Relaxed point defects in In10Sn2O19 (Cmc21)

Each is one defect in a periodic cell, named by the atoms that it adds and removes. Nearby atoms may have rearranged, and its site needn't be the most stable one. Unless it was free, the lattice is the bulk crystal's, which may come from another functional.

One interstitial O atom (In40O77Sn8, charge -1, atomic moments summing to 0.8 μB), loosely relaxed in r2SCAN:
125
Lattice="7.0792 0 8.5219 -7.0792 0 8.5219 3.5396 -15.9988 0" pbc="T T T"
O -0.006 -1.219 0.377
O 3.532 -13.845 1.194
In 1.776 -9.914 1.763
O 3.536 -11.238 2.058
O 0.017 -2.731 2.642
O -1.824 -0.438 2.839
O 1.818 -0.413 2.853
In 3.536 -13.077 3.18
Sn 3.575 -7.711 3.238
O 1.847 -8.717 3.503
In 3.53 -4.335 3.612
In -0.003 -0.643 3.81
O 1.759 -12.598 4.108
O 5.318 -12.602 4.099
O -1.568 -4.847 4.149
In 3.46 -0.903 4.103
O 1.633 -4.847 4.219
In 0.018 -9.266 4.475
Sn 0.023 -3.677 4.466
O 0.031 -14.842 4.584
O 7.049 -14.837 4.585
O 3.532 -14.718 4.63
O 3.576 -6.854 5.013
O -3.468 -2.598 5.318
O 3.487 -2.602 5.344
O 0.012 -1.959 5.396
O 0.034 -7.367 5.593
In 1.742 -13.987 5.693
In 5.335 -13.992 5.684
In -1.758 -6.1 5.857
In 1.805 -6.089 5.933
In 5.318 -6.025 6.02
O -0.006 -4.781 6.317
O 0.048 -9.881 6.466
O 7.124 -9.924 6.451
O 7.087 -13.261 6.756
O -0.001 -13.231 6.761
O 3.56 -13.226 6.932
O -3.396 -5.201 7.065
O 3.528 -5.205 7.058
O -1.723 -15.453 7.223
O 5.361 -15.46 7.175
O 8.799 -15.485 7.219
O 1.724 -15.433 7.202
O -2.102 -7.758 7.265
In -3.419 -2.964 7.346
In 3.397 -3.025 7.375
Sn 7.153 -8.201 7.534
Sn -0.06 -8.138 7.59
O 1.723 -7.185 7.761
O 5.411 -7.206 7.77
In 7.099 -11.584 7.867
In 0.021 -11.525 7.85
In 3.55 -15.374 8.117
In 7.062 -15.097 8.323
In 0.01 -15.039 8.332
In -0.101 -4.393 8.341
O -5.253 -3.298 8.299
O 5.253 -3.323 8.325
O -1.89 -11.075 8.469
O 1.936 -11.079 8.455
O 5.207 -11.058 8.462
O 8.988 -11.035 8.459
Sn 3.574 -12.167 8.63
Sn -3.538 -12.137 8.624
O -0.932 -6.402 8.609
In -3.353 -6.672 8.704
In 3.56 -6.695 8.677
O 1.743 -3.597 8.654
O -1.844 -3.439 8.653
O 3.446 -1.191 8.792
O -3.491 -1.113 8.812
O 0.009 -9.224 9.244
O 0.005 -1.082 9.196
O 7.102 -9.127 9.28
O 7.096 -13.386 9.551
O 0.014 -13.35 9.563
O 3.572 -13.878 9.694
O 3.558 -8.6 9.834
O -3.476 -8.574 9.863
In -5.263 -1.95 9.926
In 5.261 -1.985 9.936
In 1.761 -1.939 9.988
In -1.796 -1.839 9.994
In -1.739 -9.963 10.302
In 1.778 -9.974 10.28
In 5.338 -9.935 10.288
O 3.565 -11.262 10.584
O 3.544 -5.996 10.648
O -3.533 -5.987 10.701
O 3.546 -2.679 11.047
O -3.563 -2.63 11.064
O -0.026 -2.786 11.231
O 0.022 -10.766 11.38
O 7.086 -10.75 11.364
In -0.002 -13.003 11.597
In 7.092 -12.997 11.586
O -1.841 -0.476 11.589
O 1.836 -0.519 11.554
In 3.548 -13.133 11.681
Sn 3.538 -7.713 11.724
O -1.8 -8.742 12.043
O 1.847 -8.746 12.009
O 5.258 -8.71 12.035
In 3.573 -4.381 12.135
In 0.005 -0.682 12.436
O 1.774 -12.663 12.613
O 5.323 -12.651 12.61
In 3.604 -0.906 12.598
O -1.654 -4.903 12.73
O 1.66 -4.861 12.749
Sn -0.006 -3.823 12.927
In 0.029 -9.248 12.986
O 3.551 -14.751 13.209
O 3.516 -6.694 13.409
O -0.007 -2.106 13.996
O 0.058 -7.352 14.132
In 1.72 -14.039 14.206
In 5.367 -14.017 14.21
In 1.832 -5.969 14.583
O 0.006 -4.717 14.863
O 3.526 -13.238 15.475
In -0.009 -2.871 15.976
O 1.777 -7.161 16.327
In 3.537 -15.282 16.682

One interstitial Sn atom (In40O76Sn9, charge +4), loosely relaxed in r2SCAN:
125
Lattice="7.0792 0 8.5219 -7.0792 0 8.5219 3.5396 -15.9988 0" pbc="T T T"
O 0.015 -1.157 0.466
O 3.677 -13.807 1.27
In 1.796 -9.961 1.804
O 3.689 -11.175 2.158
O 0.098 -2.669 2.69
O -0.002 -10.724 2.887
O -1.81 -0.583 3.018
O 1.985 -0.437 2.956
In 3.671 -13.015 3.235
Sn 3.488 -7.608 3.195
O 1.88 -8.729 3.545
In 3.628 -4.514 3.61
In 0.079 -0.633 3.837
O 5.621 -12.898 4.029
O 1.814 -12.672 4.071
O 1.669 -4.893 4.173
O -1.657 -4.744 4.23
In 3.59 -1.228 4.167
In -0.005 -9.191 4.448
Sn 0.058 -3.792 4.356
O -0.022 -14.872 4.525
O 3.641 -14.725 4.668
O 7.092 -15.227 4.916
O 3.606 -6.588 4.91
O 3.879 -2.941 5.319
O 0.209 -2.055 5.413
In 1.748 -14.081 5.627
O -0.001 -7.321 5.578
In 5.355 -14.089 5.828
In 1.777 -5.99 6.009
In -1.755 -5.934 6.014
In 5.305 -5.921 6.162
O 0.03 -4.668 6.306
O 7.072 -12.868 6.428
O 7.083 -10.136 6.408
O -0.008 -9.914 6.411
O -0.003 -13.35 6.729
O 3.458 -13.242 6.996
O -1.799 -15.6 7.062
O 1.772 -15.611 7.072
O -3.565 -5.198 7.137
O 3.566 -5.239 7.166
In -3.587 -2.992 7.314
Sn 7.089 -8.409 7.4
In 3.584 -3.069 7.418
In -0.001 -2.798 7.392
O 5.383 -15.307 7.484
O 8.779 -15.292 7.478
Sn -0.005 -8.207 7.492
In 0.003 -11.601 7.708
O 5.406 -7.338 7.71
O -1.74 -7.21 7.693
O 1.747 -7.243 7.703
In -0.017 -15.225 8.11
In 7.077 -11.63 8.104
In -3.463 -15.226 8.243
In 3.457 -15.235 8.229
O -5.367 -3.336 8.331
O -1.778 -3.302 8.278
O 1.756 -3.32 8.332
O 5.391 -3.339 8.373
O -1.782 -11.019 8.507
O 1.787 -11.011 8.502
O 5.115 -11.142 8.571
O 9.041 -11.145 8.565
In 7.084 -15.187 8.657
Sn -3.413 -12.112 8.685
Sn 3.412 -12.116 8.678
In -3.557 -6.789 8.655
In 3.564 -6.793 8.679
O -3.577 -1.224 8.775
O -0.022 -1.189 8.936
O 3.577 -1.228 8.875
O 7.082 -9.347 9.171
O -0.002 -8.882 9.341
O -0.016 -13.791 9.578
O 7.078 -13.331 9.578
O 3.388 -13.812 9.785
O -3.531 -8.609 9.887
O 3.532 -8.595 9.904
In 1.783 -1.976 9.936
In -1.849 -1.93 9.887
In -5.249 -1.993 9.957
In 5.307 -2.041 10.018
In 5.279 -9.955 10.332
In -1.665 -9.828 10.309
In 1.669 -9.816 10.308
O -3.618 -5.961 10.58
O 3.656 -5.925 10.595
O 3.384 -11.167 10.673
O -3.488 -2.761 11.07
O 3.478 -2.732 11.051
O -0.105 -2.653 11.2
O 0.005 -10.569 11.397
O 1.774 -0.463 11.399
O -1.968 -0.359 11.403
In 0.009 -14.312 11.507
In 7.07 -12.947 11.639
In 3.403 -13.002 11.749
O -1.596 -8.109 11.736
O 1.6 -8.075 11.728
Sn 3.601 -7.572 11.725
O 5.199 -8.716 12.067
Sn -0.006 -6.98 12.14
In 3.457 -4.433 12.159
In -0.074 -0.577 12.291
O -1.336 -5.25 12.445
O 1.351 -5.189 12.466
O 1.457 -12.885 12.552
O 5.253 -12.643 12.595
In 3.468 -0.958 12.575
Sn -0.027 -3.735 12.866
O 3.435 -14.704 13.185
In -0.003 -11.419 13.248
O 3.501 -6.536 13.424
O 3.194 -2.728 13.775
O -0.11 -1.998 13.898
O 0.008 -7.202 14.12
In 5.312 -14.049 14.159
In 1.727 -14.07 14.354
In 1.774 -5.893 14.677
O -0.015 -4.572 14.778
O 3.618 -13.226 15.519
In 0.007 -2.675 15.918
O 1.687 -7.325 16.218

One interstitial Sn atom (In40O76Sn9, charge +2), loosely relaxed in r2SCAN:
125
Lattice="7.0792 0 8.5219 -7.0792 0 8.5219 3.5396 -15.9988 0" pbc="T T T"
O 0.004 -1.261 0.382
O 3.548 -13.87 1.225
In 1.752 -9.957 1.776
O 3.532 -11.256 2.07
O -0.008 -2.749 2.633
O -1.846 -0.492 2.82
O 1.85 -0.503 2.824
In 3.538 -13.074 3.204
Sn 3.542 -7.759 3.281
O 1.832 -8.772 3.542
In 3.513 -4.41 3.648
In 0.001 -0.625 3.686
O 1.748 -12.678 4.126
O 5.332 -12.682 4.119
In 3.509 -0.951 4.055
O -1.595 -4.94 4.231
O 1.589 -4.933 4.237
Sn -0.004 -3.803 4.321
In 0.001 -9.327 4.474
O 0.017 -14.917 4.591
O 7.067 -14.921 4.594
O 3.541 -14.79 4.643
O 3.524 -6.804 5.021
O -3.382 -2.652 5.281
O 3.399 -2.662 5.286
O 0 -2.048 5.304
In 1.743 -14.085 5.689
In 5.339 -14.077 5.691
O 0.004 -7.419 5.672
In -1.784 -6.08 6.001
In 1.778 -6.073 6.009
In 5.305 -6.06 6.037
O -0.007 -10.001 6.48
O 7.079 -10.001 6.48
O -0.005 -4.711 6.524
O 0.026 -13.36 6.779
O 7.058 -13.353 6.78
O 3.533 -13.238 6.992
O -3.5 -5.234 7.125
O 3.497 -5.236 7.132
O 1.788 -15.567 7.199
O 5.291 -15.553 7.205
O -1.724 -15.537 7.235
O 8.81 -15.532 7.24
In -3.48 -3.039 7.318
In 3.479 -3.039 7.323
In -0.006 -2.401 7.292
Sn -0.001 -8.315 7.572
Sn 7.077 -8.284 7.552
O 5.35 -7.258 7.776
In 0.011 -11.701 7.913
In 7.071 -11.669 7.89
O -1.516 -6.965 7.956
O 1.512 -6.968 7.962
In 3.537 -15.183 8.231
In 0.034 -15.145 8.312
In 7.05 -15.13 8.311
O -5.278 -3.366 8.296
O -1.582 -3.374 8.331
O 1.577 -3.368 8.328
O 5.278 -3.365 8.301
O -1.865 -11.093 8.496
O 8.958 -11.1 8.485
O 1.874 -11.035 8.486
O 5.198 -11.048 8.483
Sn -3.535 -12.158 8.646
Sn 3.538 -12.096 8.658
In -3.569 -6.727 8.752
In 3.568 -6.719 8.759
Sn -0.004 -5.115 8.778
O -3.457 -1.234 8.773
O 3.457 -1.224 8.768
O -0.003 -1.129 8.997
O 7.087 -9.107 9.34
O -0.01 -9.084 9.372
O 0.044 -13.444 9.556
O 7.037 -13.434 9.557
O 3.525 -13.795 9.773
O -3.517 -8.606 9.871
O 3.52 -8.588 9.882
In -5.24 -2.004 9.882
In 5.24 -1.991 9.876
In -1.792 -1.989 9.978
In 1.79 -1.976 9.971
In -1.755 -9.981 10.331
In 1.743 -9.957 10.339
In 5.334 -9.933 10.307
O 3.54 -11.223 10.616
O -3.547 -6.031 10.729
O 3.542 -6.02 10.741
O -3.537 -2.756 11.004
O 3.534 -2.738 10.996
O 0.003 -2.824 11.162
O -0.002 -10.806 11.382
O 7.077 -10.799 11.373
O -1.812 -0.558 11.497
O 1.81 -0.546 11.492
In 0.005 -13.047 11.593
In 7.078 -13.033 11.591
In 3.542 -13.052 11.763
Sn 3.531 -7.751 11.815
O -1.846 -8.789 12.087
O 1.824 -8.762 12.082
O 5.253 -8.752 12.069
In 3.571 -4.384 12.165
In 0.001 -0.684 12.435
In 3.571 -0.942 12.568
O 1.74 -12.678 12.668
O 5.342 -12.676 12.669
O -1.656 -4.931 12.73
O 1.673 -4.923 12.746
Sn 0.003 -3.874 12.882
In -0.006 -9.314 13.02
O 3.54 -14.771 13.207
O 3.55 -6.859 13.583
O 0.006 -2.151 13.943
In 1.722 -14.081 14.233
In 5.361 -14.083 14.228
O -0.004 -7.412 14.16
In 1.771 -6.062 14.561
O -0.004 -4.745 14.834
O 3.551 -13.281 15.506
In -0.001 -2.891 15.933
O 1.718 -7.248 16.305
In 3.544 -15.3 16.71

One interstitial Sn atom (In40O76Sn9, charge +3, atomic moments summing to 0.8 μB), loosely relaxed in r2SCAN:
125
Lattice="7.0792 0 8.5219 -7.0792 0 8.5219 3.5396 -15.9988 0" pbc="T T T"
O 0.018 -1.16 0.457
O 3.68 -13.822 1.252
In 1.776 -9.948 1.756
O 3.655 -11.2 2.128
O 0.101 -2.63 2.718
O -1.794 -0.511 2.996
O 1.979 -0.385 2.955
In 3.66 -13.028 3.218
Sn 3.469 -7.653 3.202
O 1.832 -8.742 3.508
In 3.599 -4.498 3.608
In 0.079 -0.625 3.851
O 5.608 -12.888 4.013
O 1.814 -12.65 4.064
O 1.648 -4.896 4.166
O -1.63 -4.76 4.217
In 3.566 -1.201 4.189
Sn 0.059 -3.771 4.38
O -0.012 -14.83 4.516
In -0.012 -9.195 4.454
O 3.635 -14.712 4.67
O 7.084 -15.196 4.916
O 3.553 -6.643 4.915
O -3.723 -2.634 5.299
O 3.737 -2.879 5.363
O 0.187 -2.038 5.445
In 1.747 -14.053 5.623
O -0.004 -7.327 5.595
In 5.352 -14.066 5.819
In 1.775 -5.999 6.009
In -1.756 -5.945 6.013
In 5.3 -5.941 6.081
O 0.031 -4.663 6.32
O 7.073 -12.856 6.405
O 7.089 -10.139 6.355
O -0.011 -9.899 6.437
O -0.002 -13.336 6.729
O 3.454 -13.231 6.98
O -1.788 -15.589 7.053
O 1.773 -15.595 7.056
O -3.568 -5.194 7.121
O 3.57 -5.239 7.149
Sn 7.088 -8.393 7.312
In -3.562 -2.993 7.339
In 3.565 -3.075 7.443
In 0.003 -2.811 7.428
O 5.383 -15.282 7.473
O 8.773 -15.271 7.473
Sn -0.007 -8.191 7.529
In 0.004 -11.598 7.72
O 5.405 -7.341 7.652
O -1.744 -7.208 7.71
O 1.748 -7.24 7.717
In -0.009 -15.222 8.105
In 7.079 -11.607 8.068
In 3.457 -15.244 8.214
O -1.767 -3.31 8.335
O -5.341 -3.322 8.368
O 1.75 -3.325 8.392
O 5.367 -3.332 8.416
O 5.114 -11.133 8.517
O 9.044 -11.144 8.522
O -1.792 -11.023 8.494
O 1.798 -11.01 8.489
In -3.582 -6.774 8.645
In 7.078 -15.171 8.655
Sn -3.423 -12.124 8.672
Sn 3.425 -12.12 8.666
In 3.585 -6.778 8.669
O -3.555 -1.202 8.797
O -0.018 -1.179 8.949
O 3.559 -1.204 8.887
O 7.084 -9.349 9.092
O -0.006 -8.839 9.409
O -0.008 -13.782 9.569
O 7.073 -13.312 9.562
O 3.393 -13.82 9.767
O -3.556 -8.612 9.856
O 3.554 -8.594 9.868
In -1.84 -1.927 9.928
In -5.243 -1.957 9.966
In 1.783 -1.966 9.982
In 5.305 -1.996 10.023
In -1.699 -9.873 10.309
In 1.702 -9.855 10.309
In 5.298 -9.932 10.274
O 3.422 -11.191 10.641
O -3.592 -5.994 10.594
O 3.617 -5.948 10.608
O -3.51 -2.73 11.09
O 3.513 -2.689 11.072
O -0.103 -2.624 11.235
O 0.006 -10.673 11.307
O 7.069 -10.724 11.367
O 1.777 -0.452 11.445
O -1.969 -0.345 11.435
In 0.004 -14.305 11.499
In 7.069 -12.926 11.625
In 3.412 -13.018 11.733
Sn 3.608 -7.608 11.73
O -1.724 -8.402 11.923
O 1.723 -8.369 11.916
O 5.236 -8.721 12.025
Sn -0.016 -7.256 11.966
In 3.498 -4.402 12.161
In -0.075 -0.599 12.337
O 1.468 -12.882 12.536
O 5.251 -12.633 12.592
O -1.479 -5.099 12.561
O 1.502 -4.986 12.594
In 3.505 -0.919 12.595
Sn -0.039 -3.746 12.898
O 3.439 -14.702 13.187
In -0.001 -11.409 13.206
O 3.546 -6.584 13.428
O -0.128 -2.01 13.945
O 0.007 -7.217 14.01
In 5.317 -14.038 14.152
In 1.724 -14.059 14.34
In 1.778 -5.908 14.594
O -0.019 -4.6 14.825
O 3.621 -13.226 15.504
In 0.005 -2.744 15.953
O 1.685 -7.323 16.158
In 3.616 -15.24 16.742

One interstitial In atom (In41O76Sn8, charge +3), loosely relaxed in r2SCAN:
125
Lattice="7.0792 0 8.5219 -7.0792 0 8.5219 3.5396 -15.9988 0" pbc="T T T"
O 0.016 -1.16 0.454
O 3.69 -13.816 1.262
In 1.778 -9.951 1.771
O 3.664 -11.19 2.141
O 0.101 -2.637 2.706
O -0.008 -10.727 2.867
O -1.803 -0.538 3.006
O 1.982 -0.405 2.951
In 3.664 -13.017 3.227
Sn 3.461 -7.638 3.192
O 1.837 -8.738 3.525
In 3.634 -4.518 3.609
In 0.079 -0.623 3.843
O 5.613 -12.887 4.023
O 1.813 -12.661 4.07
O 1.666 -4.877 4.169
O -1.646 -4.728 4.228
In 3.579 -1.215 4.174
Sn 0.062 -3.773 4.369
O -0.017 -14.849 4.524
In -0.01 -9.195 4.467
O 3.639 -14.715 4.672
O 7.086 -15.208 4.908
O 3.562 -6.607 4.902
O 3.813 -2.905 5.341
O 0.2 -2.037 5.431
In 1.747 -14.062 5.628
O -0.002 -7.32 5.596
In 5.354 -14.072 5.824
In 1.778 -5.991 6.006
In -1.755 -5.931 6.013
In 5.314 -5.971 6.095
O 0.034 -4.659 6.313
O 7.072 -12.865 6.413
O 7.086 -10.148 6.38
O -0.011 -9.899 6.451
O -0.003 -13.337 6.73
O 3.442 -13.228 6.994
O -1.792 -15.594 7.057
O 1.772 -15.601 7.064
O -3.583 -5.197 7.116
O 3.584 -5.242 7.142
Sn 7.087 -8.397 7.347
In -3.58 -3.006 7.324
In 3.582 -3.09 7.428
In 0.004 -2.801 7.41
O 5.38 -15.285 7.48
O 8.776 -15.273 7.476
Sn -0.007 -8.184 7.531
In 0.004 -11.608 7.74
O 5.395 -7.353 7.691
O -1.744 -7.193 7.706
O 1.75 -7.229 7.714
In -0.013 -15.226 8.107
In 7.078 -11.617 8.08
In -3.463 -15.233 8.231
In 3.455 -15.235 8.224
O -1.773 -3.305 8.301
O -5.355 -3.329 8.358
O 1.757 -3.322 8.361
O 5.38 -3.336 8.406
O 9.043 -11.155 8.54
O 5.113 -11.148 8.543
O -1.784 -11.002 8.511
O 1.786 -10.985 8.508
In -3.581 -6.779 8.646
In 7.08 -15.179 8.658
Sn -3.412 -12.113 8.684
Sn 3.408 -12.107 8.681
In 3.586 -6.783 8.67
O -3.565 -1.213 8.788
O -0.018 -1.182 8.94
O 3.567 -1.213 8.882
O 7.082 -9.362 9.117
O -0.01 -8.775 9.428
O -0.009 -13.777 9.566
O 7.074 -13.323 9.571
O 3.379 -13.813 9.777
O -3.578 -8.612 9.851
O 3.575 -8.595 9.867
In -1.844 -1.933 9.907
In -5.247 -1.974 9.961
In 1.784 -1.973 9.961
In 5.306 -2.013 10.022
In 5.294 -9.939 10.295
In -1.692 -9.831 10.323
In 1.69 -9.808 10.325
O -3.612 -5.98 10.583
O 3.653 -5.933 10.594
O 3.405 -11.179 10.658
O -3.498 -2.75 11.082
O 3.497 -2.709 11.065
O -0.105 -2.642 11.212
O 0.005 -10.654 11.321
O 1.774 -0.457 11.424
O -1.965 -0.351 11.417
In 0.005 -14.299 11.499
In 7.068 -12.932 11.632
In 3.407 -13.009 11.742
Sn 3.62 -7.591 11.719
O 1.716 -8.247 11.833
O -1.728 -8.309 11.854
O 5.231 -8.72 12.046
In -0.025 -7.162 12.043
In 3.467 -4.425 12.159
In -0.075 -0.601 12.322
O 1.462 -12.879 12.546
O -1.395 -5.207 12.476
O 1.436 -5.102 12.512
O 5.251 -12.64 12.596
In 3.486 -0.938 12.588
Sn -0.03 -3.769 12.87
O 3.435 -14.707 13.187
In -0.003 -11.401 13.218
O 3.549 -6.553 13.417
O 3.274 -2.67 13.801
O -0.113 -2.022 13.912
O 0.008 -7.216 14.122
In 5.313 -14.042 14.156
In 1.723 -14.062 14.345
In 1.77 -5.941 14.605
O -0.019 -4.589 14.795
O 3.631 -13.222 15.516
In 0.005 -2.729 15.929
O 1.696 -7.336 16.197

One interstitial In atom (In41O76Sn8, charge +1), loosely relaxed in r2SCAN:
125
Lattice="7.0792 0 8.5219 -7.0792 0 8.5219 3.5396 -15.9988 0" pbc="T T T"
O 0.004 -1.241 0.388
O 3.542 -13.87 1.2
In 1.755 -9.956 1.769
O 3.535 -11.261 2.058
O -0.001 -2.738 2.654
O -1.832 -0.49 2.874
O 1.836 -0.491 2.872
In 3.535 -13.092 3.184
Sn 3.539 -7.74 3.275
O 1.827 -8.758 3.521
In 3.53 -4.391 3.634
In 0.002 -0.65 3.774
O 1.75 -12.663 4.104
O 5.322 -12.664 4.102
In 3.524 -0.936 4.059
O -1.618 -4.937 4.178
O 1.623 -4.93 4.19
Sn 0.001 -3.821 4.336
In -0.001 -9.288 4.457
O 0.005 -14.893 4.579
O 7.071 -14.893 4.578
O 3.539 -14.77 4.646
O 3.519 -6.817 5.027
O -3.453 -2.641 5.293
O 3.477 -2.642 5.294
O 0.004 -2.062 5.359
O -0.004 -7.386 5.643
In 1.728 -14.053 5.679
In 5.345 -14.051 5.682
In 5.299 -6.059 6.026
In -1.768 -6.021 6.016
In 1.766 -6.017 6.025
O -0.004 -4.657 6.343
O -0.005 -9.978 6.448
O 7.077 -9.988 6.451
O 0.006 -13.314 6.764
O 7.07 -13.317 6.764
O 3.534 -13.248 6.961
O -3.523 -5.228 7.113
O 3.526 -5.225 7.114
O -1.727 -15.516 7.212
O 1.748 -15.522 7.188
O 5.326 -15.519 7.191
O 8.808 -15.517 7.211
In -3.497 -3.029 7.334
In 3.504 -3.025 7.337
In 0.002 -2.665 7.333
Sn 0.003 -8.282 7.538
Sn 7.077 -8.277 7.534
O 5.36 -7.251 7.774
In 0.003 -11.645 7.893
In 7.075 -11.638 7.884
O -1.558 -7.019 7.924
O 1.576 -7.048 7.906
In 3.536 -15.249 8.166
In 0.014 -15.108 8.308
In 7.064 -15.106 8.307
O -5.285 -3.353 8.334
O 5.29 -3.354 8.34
O -1.665 -3.406 8.378
O 1.672 -3.389 8.368
O -1.889 -11.074 8.465
O 1.89 -11.053 8.461
O 5.186 -11.063 8.464
O 8.968 -11.082 8.465
Sn -3.539 -12.154 8.629
Sn 3.537 -12.132 8.634
In -3.56 -6.725 8.733
In 3.554 -6.725 8.733
O -3.488 -1.185 8.792
O 3.494 -1.179 8.796
O -0.002 -1.187 8.933
O -0.005 -9.153 9.301
O 7.081 -9.154 9.298
In -0.06 -5.296 9.301
O 0.015 -13.406 9.546
O 7.059 -13.407 9.547
O 3.53 -13.846 9.728
O -3.533 -8.604 9.868
O 3.533 -8.601 9.873
In -5.25 -1.977 9.912
In 5.255 -1.975 9.914
In -1.799 -1.966 9.955
In 1.799 -1.963 9.954
In -1.76 -9.967 10.306
In 1.755 -9.96 10.308
In 5.324 -9.948 10.294
O 3.536 -11.255 10.59
O -3.518 -6.023 10.71
O 3.522 -6.021 10.712
O -3.534 -2.722 11.013
O 3.533 -2.717 11.011
O -0.002 -2.78 11.193
O -0.001 -10.791 11.368
O 7.074 -10.787 11.366
O -1.81 -0.524 11.475
O 1.807 -0.524 11.476
In -0.001 -13.027 11.584
In 7.075 -13.018 11.582
In 3.538 -13.096 11.718
Sn 3.537 -7.736 11.799
O 5.249 -8.754 12.048
O -1.839 -8.768 12.055
O 1.828 -8.755 12.051
In 3.554 -4.385 12.149
In -0.001 -0.692 12.424
O 1.75 -12.671 12.634
O 5.324 -12.671 12.635
In 3.555 -0.933 12.577
O -1.644 -4.936 12.717
O 1.655 -4.927 12.727
Sn 0.001 -3.858 12.895
In -0.003 -9.294 12.992
O 3.538 -14.772 13.194
O 3.559 -6.831 13.561
O 0.004 -2.137 13.964
O -0.001 -7.402 14.142
In 1.721 -14.058 14.214
In 5.354 -14.058 14.213
In 1.777 -6.06 14.548
O -0.002 -4.74 14.838
O 3.542 -13.269 15.483
In 0.001 -2.894 15.954
O 1.715 -7.249 16.297
In 3.539 -15.3 16.681

One interstitial In atom (In41O76Sn8, charge +2, atomic moments summing to 0.7 μB), loosely relaxed in r2SCAN:
125
Lattice="7.0792 0 8.5219 -7.0792 0 8.5219 3.5396 -15.9988 0" pbc="T T T"
O -0.001 -1.263 0.366
O 3.546 -13.865 1.221
In 1.752 -9.949 1.772
O 3.532 -11.248 2.067
O -0.004 -2.745 2.622
O -1.849 -0.487 2.802
O 1.847 -0.489 2.803
In 3.534 -13.067 3.201
Sn 3.545 -7.755 3.285
O 1.828 -8.764 3.534
In 3.517 -4.385 3.634
In -0.001 -0.619 3.673
In 3.505 -0.945 4.037
O 1.744 -12.671 4.123
O 5.33 -12.675 4.114
O -1.6 -4.94 4.19
O 1.602 -4.94 4.191
Sn 0.001 -3.807 4.314
In 0.003 -9.321 4.473
O 0.013 -14.916 4.585
O 7.064 -14.917 4.584
O 3.537 -14.784 4.633
O 3.52 -6.865 5.058
O 3.393 -2.655 5.274
O -3.387 -2.649 5.273
O 0.005 -2.034 5.286
In 1.74 -14.08 5.684
In 5.335 -14.073 5.684
O 0.005 -7.401 5.681
In -1.781 -6.053 5.982
In 1.782 -6.053 5.983
In 5.301 -6.072 6.033
O 0 -4.666 6.415
O -0.006 -9.972 6.487
O 7.083 -9.995 6.484
O 7.054 -13.353 6.775
O 0.024 -13.349 6.774
O 3.536 -13.235 6.987
O -3.498 -5.231 7.114
O 3.496 -5.231 7.115
O 1.788 -15.558 7.195
O 5.286 -15.552 7.195
O -1.725 -15.53 7.238
O 8.804 -15.53 7.237
In -3.472 -3.038 7.312
In 3.471 -3.037 7.314
In -0.002 -2.4 7.275
Sn 0 -8.282 7.584
Sn 7.079 -8.275 7.556
O 5.353 -7.243 7.788
In 0.014 -11.687 7.908
In 7.07 -11.67 7.887
O -1.461 -6.867 8.001
O 1.458 -6.865 8.008
In 3.537 -15.182 8.229
In 0.034 -15.14 8.309
In 7.043 -15.134 8.307
O -5.275 -3.365 8.285
O -1.564 -3.399 8.325
O 1.562 -3.398 8.326
O 5.272 -3.368 8.291
O -1.866 -11.089 8.493
O 8.955 -11.099 8.486
O 1.88 -11.028 8.481
O 5.2 -11.04 8.479
Sn -3.536 -12.153 8.642
Sn 3.541 -12.092 8.653
In 0.001 -5.124 8.667
In -3.563 -6.701 8.759
In 3.565 -6.691 8.763
O -3.446 -1.236 8.758
O 3.444 -1.233 8.755
O -0.001 -1.132 8.982
O 7.088 -9.095 9.344
O -0.008 -9.091 9.362
O 0.048 -13.437 9.551
O 7.029 -13.435 9.553
O 3.528 -13.791 9.767
O -3.511 -8.593 9.866
O 3.514 -8.576 9.873
In -5.241 -1.997 9.865
In 5.237 -1.995 9.866
In -1.781 -2.002 9.965
In 1.778 -1.998 9.964
In -1.754 -9.979 10.332
In 1.747 -9.955 10.339
In 5.336 -9.925 10.304
O 3.543 -11.218 10.613
O -3.538 -6.025 10.738
O 3.536 -6.012 10.743
O -3.539 -2.74 10.987
O 3.531 -2.733 10.986
O -0.003 -2.844 11.154
O 0 -10.803 11.379
O 7.075 -10.795 11.371
O -1.809 -0.562 11.483
O 1.801 -0.559 11.483
In 0.002 -13.045 11.59
In 7.074 -13.029 11.586
In 3.541 -13.051 11.759
Sn 3.531 -7.743 11.812
O -1.84 -8.786 12.082
O 1.827 -8.761 12.082
O 5.257 -8.741 12.064
In 3.564 -4.373 12.16
In -0.004 -0.687 12.436
In 3.569 -0.939 12.554
O 1.739 -12.677 12.663
O 5.34 -12.673 12.669
O -1.668 -4.942 12.732
O 1.672 -4.933 12.74
Sn -0.002 -3.89 12.875
In -0.004 -9.314 13.021
O 3.539 -14.771 13.205
O 3.558 -6.868 13.59
O -0.004 -2.162 13.934
In 1.718 -14.08 14.229
In 5.359 -14.08 14.228
O -0.002 -7.415 14.162
In 1.773 -6.068 14.557
O -0.004 -4.753 14.828
O 3.545 -13.278 15.502
In -0.003 -2.899 15.926
O 1.725 -7.242 16.309
In 3.538 -15.298 16.707
